Relaxed structures: Cmcm YSi(111) on R-3m Sr3V2O8(01-15)

2 cells of YSi(111) on 1 of Sr3V2O8(01-15), with [10-1] along [2-1-10]; the film is strained by −1.9% and −4.9% in the plane and +0.9% along its normal. The learned potential PET-MAD placed the film on the substrate, for up to three pairs of terminations. DFT then relaxed up to 6 Å on each side of the interface, with the rest of the substrate held and the rest of the film rigid, and the same atoms of each slab alone.

The interface (48 O, 20 Si, 18 Sr, 12 V and 20 Y atoms), relaxed in r2SCAN+rVV10:
118
Lattice="5.5787 0 0 -2.7894 10.4826 0 0 0 44.8" pbc="T T F"
O -0.013 1.2 6.556
O 1.436 4.279 6.872
O 4.142 4.297 6.869
O 2.77 8.901 7.196
Sr 2.799 2.402 7.74
V 0.001 4.619 7.683
Sr 2.789 6.345 7.683
V -0.002 0.079 7.76
Sr 0.006 8.785 7.945
O 0.014 6.346 7.959
O 1.433 0.365 8.697
O 4.162 0.375 8.721
O -0.008 3.799 9.189
O 2.785 5.167 9.743
O -1.394 8.023 9.823
O 1.366 8.046 9.851
O 2.784 2.382 10.293
Sr 0.001 1.986 10.785
Sr -0.003 6.054 10.784
V 2.787 8.283 10.77
V 2.788 3.981 10.949
Sr -0.002 10.318 10.926
O 2.801 9.907 11.331
O 1.394 4.191 11.914
O 4.185 4.191 11.914
O 2.789 7.207 12.069
O 0 8.746 12.738
O 1.394 1.278 12.892
O 4.185 1.278 12.892
O 0 6.046 13.46
V 2.789 1.523 13.857
Sr 2.789 5.664 13.92
Sr 2.789 9.832 13.95
Sr 0 3.517 13.98
V 0 7.658 14.043
O 2.789 3.135 14.44
O -1.395 7.902 15.008
O 1.395 7.902 15.008
O 2.789 0.435 15.162
O 0 1.974 15.831
O 1.395 4.99 15.986
O 4.183 4.99 15.986
O 2.789 9.757 16.553
Sr 2.789 3.06 17.043
V 0 5.234 16.951
Sr 0 9.375 17.013
V 0 0.887 17.136
Sr 2.789 7.229 17.073
O 0 6.846 17.533
O 1.395 1.131 18.101
O 4.183 1.131 18.101
O 0 4.146 18.256
O 2.789 5.685 18.924
O -1.319 8.697 19.116
O 1.468 8.727 19.073
O 2.672 3 19.672
Sr 0.052 2.57 20.045
V 2.855 8.97 20.049
Sr 2.813 0.439 20.179
V 2.868 4.61 20.229
Sr 0.121 6.804 20.155
O 0.118 0.109 20.624
O -1.192 4.749 21.006
O 1.628 5.014 21.358
O 2.817 7.938 21.4
O 0.197 9.262 21.989
O 4.137 1.963 22.08
O 1.371 2.135 22.382
O -0.212 6.625 22.833
Sr 0.022 4.085 23.08
Sr 2.515 10.378 23.13
V 2.874 2.19 23.225
Sr 2.741 6.403 23.212
V -0.092 8.264 23.347
O 3.237 3.759 24.029
O 2.929 0.801 24.193
O -1.517 8.669 24.259
O 1.244 8.414 24.455
Si 0.961 5.316 26.02
Y -0.259 9.941 25.99
Y 3.744 4.516 26.226
Si 5.331 0.278 26.278
Y 2.414 7.854 26.587
Si -0.401 7.006 27.043
Y 1.073 2.568 27.091
Si 3.868 1.846 27.215
Si 2.628 0.693 28.937
Si -1.581 5.94 28.857
Y 1.23 5.311 29.033
Y 5.426 0.035 29.118
Y -0.077 8.404 29.669
Y 4.104 3.192 29.762
Si 2.716 7.753 29.827
Si 1.337 2.533 29.93
Si 0.091 1.385 31.694
Si 1.486 6.626 31.694
Y 2.9 0.74 31.873
Y -1.284 5.981 31.873
Y 1.591 3.861 32.501
Y 2.985 9.102 32.501
Si 4.398 3.218 32.68
Si 0.214 8.459 32.68
Si 3.182 2.08 34.458
Si -1.002 7.321 34.458
Y 0.404 1.431 34.639
Y 1.799 6.672 34.639
Y -0.901 4.554 35.26
Y 0.494 9.795 35.26
Si 1.896 3.898 35.445
Si -2.288 9.139 35.445
Si 0.675 2.793 37.301
Si 2.07 8.034 37.301
Y 3.483 2.071 37.368
Y -0.701 7.312 37.368
Y 2.11 5.197 38.036
Y -2.074 10.439 38.036
Si -0.718 4.517 38.261
Si 0.676 9.758 38.261

The strained slab of Cmcm YSi(111) alone (20 Si and 20 Y atoms), relaxed in r2SCAN+rVV10:
40
Lattice="5.5787 0 0 -2.7894 10.4826 0 0 0 25.6" pbc="T T F"
Si 5.266 0.112 6.687
Si 1.082 5.354 6.687
Y 3.858 4.635 6.902
Y -0.326 9.877 6.902
Y 1.073 2.527 7.595
Y 2.468 7.768 7.595
Si 3.868 1.801 7.656
Si -0.316 7.043 7.656
Si 2.654 0.683 9.521
Si -1.53 5.925 9.521
Y 5.452 0.04 9.686
Y 1.268 5.282 9.686
Y 4.143 3.155 10.32
Y -0.041 8.396 10.32
Si 1.366 2.514 10.504
Si 2.761 7.756 10.504
Si 0.135 1.38 12.305
Si 1.53 6.621 12.305
Y 2.944 0.735 12.485
Y -1.24 5.976 12.485
Y 1.635 3.856 13.113
Y 3.029 9.097 13.113
Si 4.442 3.213 13.292
Si 0.258 8.454 13.292
Si 3.226 2.075 15.07
Si -0.958 7.317 15.07
Y 0.448 1.426 15.251
Y 1.843 6.667 15.251
Y -0.857 4.549 15.871
Y 0.538 9.791 15.871
Si 1.939 3.893 16.056
Si -2.244 9.134 16.056
Si 0.719 2.788 17.913
Si 2.114 8.03 17.913
Y 3.527 2.066 17.979
Y -0.657 7.308 17.979
Y 2.154 5.193 18.648
Y -2.03 10.434 18.648
Si -0.674 4.512 18.873
Si 0.72 9.753 18.873
